Relaxed structures from a DFT study of an adlayer of C2H5 on Al/Ir-terminated IrAl(110)

They can include metastable forms and reference structures, such as a clean host or a free molecule. Learned potentials proposed many of the starting structures, and made any amorphous part.

A slab (Al32C6H15Ir32), relaxed in rev-vdW-DF2 with the first 32 atoms held:
85
Lattice="10.4141 0 0 -3.4714 9.8185 0 0 0 25" pbc="T T F"
Ir 0.868 1.227 6
Al 3.471 1.227 6
Ir 6.075 1.227 6
Al 8.678 1.227 6
Al 0 3.682 6
Ir 2.603 3.682 6
Al 5.207 3.682 6
Ir 7.81 3.682 6
Ir -0.868 6.136 6
Al 1.736 6.136 6
Ir 4.339 6.136 6
Al 6.943 6.136 6
Al -1.736 8.591 6
Ir 0.868 8.591 6
Al 3.471 8.591 6
Ir 6.075 8.591 6
Al 0 0 8.126
Ir 2.603 0 8.126
Al 5.207 0 8.126
Ir 7.81 0 8.126
Ir -0.868 2.455 8.126
Al 1.736 2.455 8.126
Ir 4.339 2.455 8.126
Al 6.943 2.455 8.126
Al -1.736 4.909 8.126
Ir 0.868 4.909 8.126
Al 3.471 4.909 8.126
Ir 6.075 4.909 8.126
Ir -2.603 7.364 8.126
Al 0 7.364 8.126
Ir 2.603 7.364 8.126
Al 5.207 7.364 8.126
Ir 0.898 1.208 10.202
Ir 6.105 1.207 10.206
Ir 2.609 3.678 10.198
Ir 7.784 3.702 10.202
Ir -0.87 6.139 10.199
Ir 4.366 6.116 10.202
Ir 0.84 8.608 10.202
Ir 6.048 8.611 10.206
Al 3.477 1.225 10.295
Al 8.686 1.237 10.304
Al 0.002 3.681 10.259
Al 5.209 3.674 10.298
Al 1.736 6.136 10.258
Al 6.941 6.14 10.295
Al -1.741 8.589 10.297
Al 3.466 8.582 10.306
Ir 4.352 2.434 12.282
Ir -0.83 2.49 12.268
Ir 0.871 4.909 12.278
Ir 2.585 7.317 12.269
Ir 7.802 7.36 12.282
Al 0.005 0.017 12.436
Ir 7.824 0.004 12.444
Al 6.971 2.46 12.439
Ir 6.075 4.894 12.435
Al 5.193 7.353 12.441
Ir -0.866 9.802 12.434
Al 1.744 9.787 12.44
Al 1.747 2.462 12.49
Al -1.724 4.909 12.487
Al 3.462 4.893 12.478
Al 0.002 7.346 12.489
C 7.861 0.081 14.624
C 5.939 4.871 14.62
C -0.93 9.757 14.62
H 1.828 0.713 14.943
H 8.626 0.816 14.915
H 5.607 3.866 14.92
H 5.125 5.552 14.916
H -1.374 8.796 14.922
H 6.896 0.5 14.953
H 4.299 1.137 15.126
H 7.542 6.269 15.146
H 3.84 7.843 15.132
H 5.601 8.13 15.086
H 1.142 9.2 15.085
H 8.041 4.564 15.174
C 3.865 0.15 15.352
C 7.202 5.249 15.389
C 4.627 8.581 15.356
H 3.72 0.086 16.447
H 7.019 5.202 16.478
H 4.642 8.736 16.451

A slab (Al32C8H20Ir32), relaxed in rev-vdW-DF2 with the first 32 atoms held:
92
Lattice="10.4141 0 0 -3.4714 9.8185 0 0 0 25" pbc="T T F"
Ir 0.868 1.227 6
Al 3.471 1.227 6
Ir 6.075 1.227 6
Al 8.678 1.227 6
Al 0 3.682 6
Ir 2.603 3.682 6
Al 5.207 3.682 6
Ir 7.81 3.682 6
Ir -0.868 6.136 6
Al 1.736 6.136 6
Ir 4.339 6.136 6
Al 6.943 6.136 6
Al -1.736 8.591 6
Ir 0.868 8.591 6
Al 3.471 8.591 6
Ir 6.075 8.591 6
Al 0 0 8.126
Ir 2.603 0 8.126
Al 5.207 0 8.126
Ir 7.81 0 8.126
Ir -0.868 2.455 8.126
Al 1.736 2.455 8.126
Ir 4.339 2.455 8.126
Al 6.943 2.455 8.126
Al -1.736 4.909 8.126
Ir 0.868 4.909 8.126
Al 3.471 4.909 8.126
Ir 6.075 4.909 8.126
Ir -2.603 7.364 8.126
Al 0 7.364 8.126
Ir 2.603 7.364 8.126
Al 5.207 7.364 8.126
Ir 0.843 1.246 10.201
Ir 6.048 1.246 10.202
Ir 2.629 3.665 10.201
Ir 7.837 3.663 10.202
Ir -0.894 6.156 10.202
Ir 4.314 6.155 10.201
Ir 0.895 8.573 10.202
Ir 6.101 8.574 10.201
Al 3.468 1.22 10.293
Al 8.673 1.221 10.293
Al 0.002 3.687 10.294
Al 5.211 3.686 10.294
Al 1.73 6.131 10.294
Al 6.939 6.13 10.293
Al -1.732 8.595 10.294
Al 3.474 8.596 10.294
Ir 2.598 0.001 12.278
Ir 0.87 4.904 12.278
Ir 6.069 4.91 12.278
Ir 4.341 9.813 12.278
Ir 4.338 2.443 12.438
Ir 9.535 2.45 12.439
Al 1.73 2.456 12.441
Al 6.939 2.454 12.446
Al -1.735 4.906 12.446
Al 3.474 4.905 12.441
Al -0.004 7.363 12.446
Ir 2.592 7.359 12.438
Al 5.201 7.365 12.441
Ir 7.809 7.352 12.438
Al -3.468 9.814 12.441
Al 1.736 9.815 12.446
C 4.236 2.442 14.623
C 9.565 2.356 14.623
C 2.624 7.264 14.623
C 7.708 7.352 14.623
H 3.862 1.455 14.934
H 8.766 1.667 14.934
H 0.095 1.874 14.928
H 3.462 3.165 14.927
H 7.333 6.366 14.935
H 1.824 6.576 14.934
H 3.567 6.782 14.928
H 6.933 8.075 14.926
H 6.338 2.054 15.124
H 5.894 3.778 15.122
H 8.483 4.2 15.12
H -0.158 4.37 15.124
H -0.605 6.964 15.124
H -1.048 8.689 15.122
H 1.544 9.109 15.121
H 3.317 9.278 15.124
C 5.529 2.768 15.367
C -0.985 3.683 15.366
C -1.413 7.678 15.367
C 2.49 8.591 15.366
H 5.375 2.715 16.461
H -0.985 3.52 16.46
H -1.568 7.625 16.461
H 2.49 8.429 16.46

A slab (Al32C8H20Ir32), relaxed in rev-vdW-DF2 with the first 32 atoms held:
92
Lattice="10.4141 0 0 -3.4714 9.8185 0 0 0 25" pbc="T T F"
Ir 0.868 1.227 6
Al 3.471 1.227 6
Ir 6.075 1.227 6
Al 8.678 1.227 6
Al 0 3.682 6
Ir 2.603 3.682 6
Al 5.207 3.682 6
Ir 7.81 3.682 6
Ir -0.868 6.136 6
Al 1.736 6.136 6
Ir 4.339 6.136 6
Al 6.943 6.136 6
Al -1.736 8.591 6
Ir 0.868 8.591 6
Al 3.471 8.591 6
Ir 6.075 8.591 6
Al 0 0 8.126
Ir 2.603 0 8.126
Al 5.207 0 8.126
Ir 7.81 0 8.126
Ir -0.868 2.455 8.126
Al 1.736 2.455 8.126
Ir 4.339 2.455 8.126
Al 6.943 2.455 8.126
Al -1.736 4.909 8.126
Ir 0.868 4.909 8.126
Al 3.471 4.909 8.126
Ir 6.075 4.909 8.126
Ir -2.603 7.364 8.126
Al 0 7.364 8.126
Ir 2.603 7.364 8.126
Al 5.207 7.364 8.126
Ir 0.897 1.209 10.201
Ir 6.104 1.209 10.201
Ir 2.579 3.7 10.201
Ir 7.786 3.7 10.201
Ir -0.839 6.119 10.201
Ir 4.368 6.119 10.201
Ir 0.843 8.61 10.201
Ir 6.05 8.609 10.202
Al 3.475 1.23 10.294
Al 8.682 1.23 10.294
Al -0.004 3.674 10.294
Al 5.203 3.674 10.294
Al 1.739 6.14 10.294
Al 6.946 6.14 10.294
Al -1.74 8.583 10.294
Al 3.467 8.583 10.294
Ir -0.863 2.442 12.278
Ir 4.344 2.442 12.279
Ir -2.599 7.352 12.278
Ir 2.608 7.352 12.278
Al 1.746 2.445 12.443
Al 6.953 2.445 12.444
Al -1.734 4.904 12.439
Ir 0.868 4.889 12.44
Al 3.473 4.905 12.439
Ir 6.075 4.889 12.44
Al 0.011 7.354 12.444
Al 5.218 7.354 12.443
Al -3.47 9.814 12.439
Ir -0.868 9.799 12.44
Al 1.737 9.814 12.438
Ir 4.339 9.798 12.44
C 0.802 4.845 14.624
C 6.009 4.845 14.624
C -0.934 9.752 14.624
C 4.274 9.753 14.624
H 0.21 3.965 14.917
H 5.415 3.966 14.917
H -1.531 8.876 14.916
H 3.677 8.876 14.916
H 1.966 0.817 14.951
H 7.173 0.817 14.951
H 0.223 5.724 14.951
H 5.431 5.725 14.951
H 4.468 0.821 15.15
H 2.765 3.968 15.075
H 7.97 3.962 15.076
H 2.725 5.747 15.149
H 7.935 5.742 15.149
H 1.024 8.86 15.076
H 6.231 8.861 15.075
H 9.675 0.822 15.15
C 2.141 4.835 15.358
C 7.348 4.832 15.358
C 0.406 9.732 15.358
C 5.613 9.733 15.358
H 1.987 4.781 16.452
H 7.194 4.778 16.452
H 0.251 9.679 16.452
H 5.459 9.679 16.452

A slab (Al32C8H20Ir32), relaxed in rev-vdW-DF2 with the first 32 atoms held:
92
Lattice="10.4141 0 0 -3.4714 9.8185 0 0 0 25" pbc="T T F"
Ir 0.868 1.227 6
Al 3.471 1.227 6
Ir 6.075 1.227 6
Al 8.678 1.227 6
Al 0 3.682 6
Ir 2.603 3.682 6
Al 5.207 3.682 6
Ir 7.81 3.682 6
Ir -0.868 6.136 6
Al 1.736 6.136 6
Ir 4.339 6.136 6
Al 6.943 6.136 6
Al -1.736 8.591 6
Ir 0.868 8.591 6
Al 3.471 8.591 6
Ir 6.075 8.591 6
Al 0 0 8.126
Ir 2.603 0 8.126
Al 5.207 0 8.126
Ir 7.81 0 8.126
Ir -0.868 2.455 8.126
Al 1.736 2.455 8.126
Ir 4.339 2.455 8.126
Al 6.943 2.455 8.126
Al -1.736 4.909 8.126
Ir 0.868 4.909 8.126
Al 3.471 4.909 8.126
Ir 6.075 4.909 8.126
Ir -2.603 7.364 8.126
Al 0 7.364 8.126
Ir 2.603 7.364 8.126
Al 5.207 7.364 8.126
Ir 0.84 1.248 10.202
Ir 6.049 1.246 10.2
Ir 2.629 3.663 10.201
Ir 7.837 3.664 10.202
Ir -0.895 6.156 10.201
Ir 4.313 6.156 10.2
Ir 0.893 8.573 10.202
Ir 6.1 8.575 10.201
Al 3.466 1.22 10.294
Al 8.673 1.222 10.295
Al 0.002 3.687 10.295
Al 5.21 3.686 10.292
Al 1.73 6.13 10.294
Al 6.939 6.131 10.293
Al -1.733 8.595 10.294
Al 3.474 8.596 10.294
Ir 0.864 4.904 12.279
Ir 6.067 4.91 12.275
Ir -0.874 9.817 12.279
Ir 4.338 9.816 12.279
Ir 4.329 2.449 12.438
Al 1.729 2.456 12.447
Al 6.935 2.455 12.436
Ir 9.532 2.45 12.442
Al -1.731 4.911 12.45
Al 3.468 4.906 12.439
Al -0.006 7.361 12.448
Ir 2.592 7.358 12.438
Al 5.2 7.369 12.438
Ir 7.806 7.35 12.438
Al -3.47 9.816 12.443
Al 1.734 9.815 12.437
C 4.318 2.391 14.623
C 9.489 2.404 14.627
C 2.588 7.306 14.622
C 7.679 7.354 14.621
H 9.139 1.404 14.926
H 3.591 1.624 14.929
H 5.304 2.017 14.945
H 7.288 6.372 14.93
H 1.808 6.595 14.934
H 3.544 6.861 14.941
H 6.914 8.088 14.92
H 0.119 2.491 14.967
H 7.585 3.42 15.063
H 3.036 4.114 15.082
H -1.408 4.484 15.124
H 4.781 4.472 15.12
H -0.642 6.935 15.142
H -1.06 8.664 15.13
H 1.445 9.126 15.077
H 3.213 9.345 15.111
C 8.652 3.46 15.343
C 2.4 8.637 15.345
C 4.026 3.701 15.35
C -1.443 7.661 15.376
H 8.709 3.328 16.44
H 4.023 3.549 16.446
H 2.383 8.488 16.441
H -1.608 7.616 16.469

A slab (Al32C8H20Ir32), relaxed in rev-vdW-DF2 with the first 32 atoms held:
92
Lattice="10.4141 0 0 -3.4714 9.8185 0 0 0 25" pbc="T T F"
Ir 0.868 1.227 6
Al 3.471 1.227 6
Ir 6.075 1.227 6
Al 8.678 1.227 6
Al 0 3.682 6
Ir 2.603 3.682 6
Al 5.207 3.682 6
Ir 7.81 3.682 6
Ir -0.868 6.136 6
Al 1.736 6.136 6
Ir 4.339 6.136 6
Al 6.943 6.136 6
Al -1.736 8.591 6
Ir 0.868 8.591 6
Al 3.471 8.591 6
Ir 6.075 8.591 6
Al 0 0 8.126
Ir 2.603 0 8.126
Al 5.207 0 8.126
Ir 7.81 0 8.126
Ir -0.868 2.455 8.126
Al 1.736 2.455 8.126
Ir 4.339 2.455 8.126
Al 6.943 2.455 8.126
Al -1.736 4.909 8.126
Ir 0.868 4.909 8.126
Al 3.471 4.909 8.126
Ir 6.075 4.909 8.126
Ir -2.603 7.364 8.126
Al 0 7.364 8.126
Ir 2.603 7.364 8.126
Al 5.207 7.364 8.126
Ir 0.844 1.246 10.201
Ir 6.05 1.245 10.201
Ir 2.632 3.662 10.201
Ir 7.838 3.663 10.201
Ir -0.892 6.154 10.201
Ir 4.315 6.154 10.202
Ir 0.896 8.572 10.201
Ir 6.103 8.573 10.201
Al 3.468 1.219 10.296
Al 8.676 1.221 10.293
Al 0.005 3.686 10.294
Al 5.211 3.684 10.292
Al 1.734 6.13 10.294
Al 6.939 6.129 10.294
Al -1.732 8.595 10.294
Al 3.476 8.596 10.295
Ir 0.876 4.905 12.277
Ir 6.078 4.895 12.276
Ir -0.864 9.807 12.28
Ir 4.348 9.814 12.28
Ir 4.345 2.436 12.44
Al 6.95 2.446 12.443
Ir -0.857 2.453 12.44
Al 1.74 2.45 12.443
Al -1.73 4.904 12.435
Al 3.476 4.898 12.443
Ir 7.807 7.346 12.44
Al 0.005 7.362 12.441
Ir 2.611 7.352 12.441
Al 5.211 7.361 12.437
Al -3.46 9.814 12.444
Al 1.745 9.81 12.444
C 4.256 2.413 14.625
C -0.84 2.534 14.624
C 7.777 7.25 14.622
C 2.596 7.313 14.626
H 3.723 1.497 14.922
H 8.607 2.951 14.945
H -0.079 3.271 14.92
H 3.617 3.253 14.942
H 7.19 6.364 14.908
H 1.855 6.561 14.93
H 7.202 8.124 14.964
H 2.211 8.289 14.962
H 9.029 0.477 15.134
H 0.375 0.769 15.101
H 6.268 1.671 15.102
H 4.354 6.062 15.061
H -0.673 6.363 15.055
H 4.675 7.811 15.116
H -0.707 8.143 15.144
H 6.111 3.446 15.151
C 3.918 7.039 15.339
C -1.293 7.231 15.347
C 9.812 1.219 15.363
C 5.587 2.5 15.369
H 3.777 7.032 16.436
H -1.44 7.167 16.441
H 9.817 1.379 16.457
H 5.429 2.448 16.462

A slab (Al32C10H25Ir32), relaxed in rev-vdW-DF2 with the first 32 atoms held:
99
Lattice="10.4141 0 0 -3.4714 9.8185 0 0 0 25" pbc="T T F"
Ir 0.868 1.227 6
Al 3.471 1.227 6
Ir 6.075 1.227 6
Al 8.678 1.227 6
Al 0 3.682 6
Ir 2.603 3.682 6
Al 5.207 3.682 6
Ir 7.81 3.682 6
Ir -0.868 6.136 6
Al 1.736 6.136 6
Ir 4.339 6.136 6
Al 6.943 6.136 6
Al -1.736 8.591 6
Ir 0.868 8.591 6
Al 3.471 8.591 6
Ir 6.075 8.591 6
Al 0 0 8.126
Ir 2.603 0 8.126
Al 5.207 0 8.126
Ir 7.81 0 8.126
Ir -0.868 2.455 8.126
Al 1.736 2.455 8.126
Ir 4.339 2.455 8.126
Al 6.943 2.455 8.126
Al -1.736 4.909 8.126
Ir 0.868 4.909 8.126
Al 3.471 4.909 8.126
Ir 6.075 4.909 8.126
Ir -2.603 7.364 8.126
Al 0 7.364 8.126
Ir 2.603 7.364 8.126
Al 5.207 7.364 8.126
Ir 0.863 1.228 10.195
Ir 6.072 1.233 10.206
Ir 2.609 3.679 10.212
Ir 7.778 3.706 10.209
Ir -0.858 6.129 10.204
Ir 4.372 6.115 10.214
Ir 0.869 8.59 10.19
Ir 6.078 8.589 10.214
Al 3.473 1.234 10.269
Al 8.67 1.227 10.287
Al -0.006 3.682 10.287
Al 5.204 3.681 10.345
Al 1.744 6.129 10.284
Al 6.949 6.146 10.343
Al -1.74 8.586 10.27
Al 3.479 8.585 10.288
Ir 2.599 0.01 12.247
Ir 9.524 2.453 12.278
Ir 2.604 7.347 12.277
Ir 4.299 2.397 12.433
Al 6.919 2.449 12.422
Al 1.718 2.467 12.426
Al -1.736 4.934 12.418
Ir 0.855 4.907 12.42
Al 3.47 4.89 12.426
Al 0.013 7.355 12.408
Al 5.238 7.383 12.447
Ir -2.555 7.455 12.416
Al 1.742 9.812 12.406
Ir 4.323 9.805 12.425
Al 10.387 0.014 12.451
Ir 6.085 4.925 12.482
C -2.005 7.485 14.543
C 7.605 0.069 14.608
C 4.253 2.244 14.609
C 0.929 4.878 14.61
C 6.139 4.962 14.647
H -0.944 7.753 14.71
H 2.816 0.6 14.875
H 6.881 0.854 14.878
H 1.897 5.295 14.931
H 6.242 6.013 14.948
H -2.104 6.459 14.917
H 8.573 0.426 14.99
H 5.261 2.478 14.971
H -0.272 3.086 15.022
H 3.614 3.068 14.963
H 5.154 4.629 15
H 0.177 5.602 14.96
H 2.758 8.213 14.98
H 4.505 0.117 15.097
H 1.473 2.798 15.077
H 7.18 3.072 15.107
H 8.241 4.476 15.079
H -2.712 9.477 15.142
H 4.457 7.787 15.185
C 3.792 0.943 15.263
C 0.69 3.541 15.31
C 7.222 4.149 15.35
H 6.496 8.193 15.349
C 3.73 8.602 15.331
C -2.845 8.418 15.418
H 3.693 1.068 16.359
H 0.692 3.67 16.41
H 7.136 4.236 16.45
H 3.651 8.778 16.421
H -2.552 8.318 16.48

A slab (Al32C10H25Ir32), relaxed in rev-vdW-DF2 with the first 32 atoms held:
99
Lattice="10.4141 0 0 -3.4714 9.8185 0 0 0 25" pbc="T T F"
Ir 0.868 1.227 6
Al 3.471 1.227 6
Ir 6.075 1.227 6
Al 8.678 1.227 6
Al 0 3.682 6
Ir 2.603 3.682 6
Al 5.207 3.682 6
Ir 7.81 3.682 6
Ir -0.868 6.136 6
Al 1.736 6.136 6
Ir 4.339 6.136 6
Al 6.943 6.136 6
Al -1.736 8.591 6
Ir 0.868 8.591 6
Al 3.471 8.591 6
Ir 6.075 8.591 6
Al 0 0 8.126
Ir 2.603 0 8.126
Al 5.207 0 8.126
Ir 7.81 0 8.126
Ir -0.868 2.455 8.126
Al 1.736 2.455 8.126
Ir 4.339 2.455 8.126
Al 6.943 2.455 8.126
Al -1.736 4.909 8.126
Ir 0.868 4.909 8.126
Al 3.471 4.909 8.126
Ir 6.075 4.909 8.126
Ir -2.603 7.364 8.126
Al 0 7.364 8.126
Ir 2.603 7.364 8.126
Al 5.207 7.364 8.126
Ir 0.874 1.223 10.214
Ir 6.043 1.251 10.207
Ir 2.636 3.66 10.216
Ir 7.815 3.677 10.206
Ir -0.865 6.134 10.19
Ir 4.344 6.13 10.213
Ir 0.877 8.584 10.201
Ir 6.076 8.59 10.196
Al 3.465 1.22 10.341
Al 8.678 1.232 10.287
Al 0.012 3.676 10.289
Al 5.21 3.688 10.345
Al 1.746 6.13 10.285
Al 6.939 6.128 10.269
Al -1.729 8.596 10.27
Al 3.47 8.595 10.287
Ir -2.599 7.36 12.248
Ir 7.807 0.013 12.276
Ir 0.888 4.909 12.279
Al 5.186 0.004 12.407
Al 10.394 0.011 12.443
Al 1.721 2.422 12.447
Al 6.93 2.478 12.418
Ir 9.535 2.464 12.424
Al -1.718 4.9 12.412
Al 3.5 4.932 12.447
Ir 6.115 4.992 12.424
Al 0.013 7.354 12.417
Ir 2.596 7.39 12.417
Al 5.184 7.38 12.432
Ir -0.933 9.754 12.414
Ir 4.328 2.447 12.479
C -0.698 9.232 14.533
C 4.272 2.413 14.641
C 9.438 2.424 14.611
C 6.551 5.028 14.567
C 2.679 7.483 14.603
H -0.593 8.142 14.707
H 7.448 4.432 14.807
H 7.539 6.974 14.773
H 9.615 1.387 14.931
H 3.348 1.901 14.933
H 8.399 2.629 14.908
H 1.753 7.971 14.942
H 3.494 8.169 14.88
H 0.248 9.667 14.881
H 4.162 3.453 14.983
H 5.714 4.491 15.031
H 5.606 0.717 15.095
H -0.245 4.424 15.136
H 2.002 5.473 15.14
H 3.772 5.644 15.083
H 6.398 2.295 15.17
H 1.008 3.182 15.182
C 6.717 6.392 15.235
H 5.807 7.011 15.165
H -2.792 9.242 15.188
H 1.496 0.988 15.369
C 5.448 1.774 15.374
C -0.06 3.367 15.386
C 2.834 6.161 15.351
C -1.831 9.719 15.438
H 6.958 6.277 16.31
H 2.866 6.332 16.444
H 5.293 1.803 16.469
H -0.213 3.244 16.475
H -1.61 9.48 16.496

A slab (Al32C10H25Ir32), relaxed in rev-vdW-DF2 with the first 32 atoms held:
99
Lattice="10.4141 0 0 -3.4714 9.8185 0 0 0 25" pbc="T T F"
Ir 0.868 1.227 6
Al 3.471 1.227 6
Ir 6.075 1.227 6
Al 8.678 1.227 6
Al 0 3.682 6
Ir 2.603 3.682 6
Al 5.207 3.682 6
Ir 7.81 3.682 6
Ir -0.868 6.136 6
Al 1.736 6.136 6
Ir 4.339 6.136 6
Al 6.943 6.136 6
Al -1.736 8.591 6
Ir 0.868 8.591 6
Al 3.471 8.591 6
Ir 6.075 8.591 6
Al 0 0 8.126
Ir 2.603 0 8.126
Al 5.207 0 8.126
Ir 7.81 0 8.126
Ir -0.868 2.455 8.126
Al 1.736 2.455 8.126
Ir 4.339 2.455 8.126
Al 6.943 2.455 8.126
Al -1.736 4.909 8.126
Ir 0.868 4.909 8.126
Al 3.471 4.909 8.126
Ir 6.075 4.909 8.126
Ir -2.603 7.364 8.126
Al 0 7.364 8.126
Ir 2.603 7.364 8.126
Al 5.207 7.364 8.126
Ir 0.878 1.221 10.212
Ir 6.043 1.252 10.208
Ir 2.634 3.659 10.213
Ir 7.806 3.683 10.213
Ir -0.867 6.134 10.195
Ir 4.339 6.136 10.206
Ir 0.885 8.575 10.204
Ir 6.076 8.595 10.189
Al 3.464 1.213 10.338
Al 8.676 1.236 10.286
Al 0.005 3.675 10.29
Al 5.208 3.687 10.347
Al 1.743 6.127 10.284
Al 6.939 6.129 10.27
Al -1.726 8.594 10.268
Al 3.472 8.596 10.281
Ir 7.809 7.36 12.245
Ir 7.804 0.013 12.27
Ir 0.877 4.908 12.28
Al 5.195 0.007 12.393
Al 10.396 0.004 12.444
Al 1.714 2.417 12.445
Ir 9.526 2.449 12.422
Al 6.929 2.494 12.448
Al -1.722 4.893 12.443
Al 3.491 4.926 12.42
Ir 6.124 4.979 12.429
Al 0.016 7.361 12.438
Ir 2.611 7.386 12.408
Al 5.202 7.385 12.418
Ir -0.938 9.754 12.397
Ir 4.317 2.438 12.476
C -0.499 9.074 14.448
C 9.583 2.225 14.602
C 4.266 2.373 14.638
C 6.032 5.37 14.581
C 2.786 7.466 14.589
H -0.215 8.001 14.572
H 5.431 6.269 14.809
H 0.397 9.61 14.796
H 9.709 1.164 14.869
H 3.426 1.729 14.926
H 3.803 7.785 14.866
H 2.139 8.29 14.927
H 8.571 2.476 14.956
H 4.001 3.383 14.987
H 5.464 4.529 14.993
H 7.931 6.384 14.996
H 5.832 0.89 15.09
H 6.389 2.568 15.148
H 1.228 2.821 15.107
H 3.075 5.355 15.126
H 1.387 5.881 15.143
H 0.056 4.141 15.165
H 8.004 4.62 15.199
H -2.537 8.731 15.169
C 7.358 5.504 15.332
H 1.528 0.561 15.445
C 5.526 1.915 15.367
C 0.183 3.068 15.368
C 2.414 6.206 15.364
C -1.646 9.322 15.43
H 7.179 5.615 16.419
H 5.381 1.93 16.464
H 0.077 2.91 16.458
H 2.494 6.381 16.454
H -1.343 9.044 16.458

A slab (Al32C12H30Ir32), relaxed in rev-vdW-DF2 with the first 32 atoms held:
106
Lattice="10.4141 0 0 -3.4714 9.8185 0 0 0 25" pbc="T T F"
Ir 0.868 1.227 6
Al 3.471 1.227 6
Ir 6.075 1.227 6
Al 8.678 1.227 6
Al 0 3.682 6
Ir 2.603 3.682 6
Al 5.207 3.682 6
Ir 7.81 3.682 6
Ir -0.868 6.136 6
Al 1.736 6.136 6
Ir 4.339 6.136 6
Al 6.943 6.136 6
Al -1.736 8.591 6
Ir 0.868 8.591 6
Al 3.471 8.591 6
Ir 6.075 8.591 6
Al 0 0 8.126
Ir 2.603 0 8.126
Al 5.207 0 8.126
Ir 7.81 0 8.126
Ir -0.868 2.455 8.126
Al 1.736 2.455 8.126
Ir 4.339 2.455 8.126
Al 6.943 2.455 8.126
Al -1.736 4.909 8.126
Ir 0.868 4.909 8.126
Al 3.471 4.909 8.126
Ir 6.075 4.909 8.126
Ir -2.603 7.364 8.126
Al 0 7.364 8.126
Ir 2.603 7.364 8.126
Al 5.207 7.364 8.126
Ir 0.838 1.246 10.2
Ir 6.077 1.229 10.213
Ir 2.639 3.655 10.194
Ir 7.802 3.689 10.22
Ir 4.341 6.138 10.213
Ir -0.897 6.155 10.2
Ir 0.903 8.565 10.194
Ir 6.066 8.599 10.22
Al 3.477 1.215 10.267
Al 8.673 1.234 10.341
Al -0.005 3.687 10.268
Al 5.219 3.68 10.334
Al 1.742 6.124 10.267
Al 6.937 6.143 10.341
Al -1.74 8.597 10.268
Al 3.483 8.589 10.334
Ir 0.881 4.902 12.239
Ir -0.854 9.811 12.239
Al 10.398 0.025 12.431
Al 1.755 2.445 12.41
Ir 4.321 2.371 12.425
Ir -0.813 2.529 12.443
Al 6.961 2.461 12.424
Al 3.488 4.855 12.393
Al 8.662 4.934 12.431
Ir 2.585 7.28 12.425
Ir -2.549 7.439 12.443
Al 0.019 7.354 12.41
Al 5.225 7.37 12.424
Al 1.752 9.764 12.393
Ir 6.088 4.896 12.452
Ir 4.352 9.805 12.452
C 7.327 0.27 14.557
C 4.284 2.09 14.587
C -0.664 2.726 14.608
C 5.592 5.18 14.556
C 2.548 6.999 14.587
C -2.399 7.636 14.608
H 4.399 1.02 14.822
H 7.173 1.337 14.794
H 0.768 4.385 14.776
H 4.625 4.703 14.772
H 2.663 5.929 14.822
H 5.438 6.247 14.794
H -0.967 9.294 14.776
H 2.889 9.612 14.772
H 0.016 1.933 14.952
H 8.766 2.474 15.023
H 5.184 2.582 14.973
H -0.915 4.859 15.046
H -1.72 6.842 14.952
H 7.03 7.384 15.023
H 3.448 7.491 14.973
H -2.651 9.769 15.046
H 2.147 2.057 15.066
H 0.412 6.966 15.066
H 2.88 3.667 15.207
C -0.191 4.046 15.21
H 1.145 8.577 15.207
C -1.927 8.956 15.21
C 3.067 2.593 15.358
H 6.835 3.56 15.365
C 1.331 7.502 15.358
H 5.099 8.469 15.365
H 9.312 0.252 15.464
C 6.623 4.626 15.534
H 7.576 5.162 15.465
C 4.888 9.535 15.534
H -0.049 3.959 16.305
H -1.784 8.868 16.305
H 3.198 2.434 16.446
H 1.462 7.343 16.446
H 6.261 4.73 16.575
H 4.526 9.639 16.575
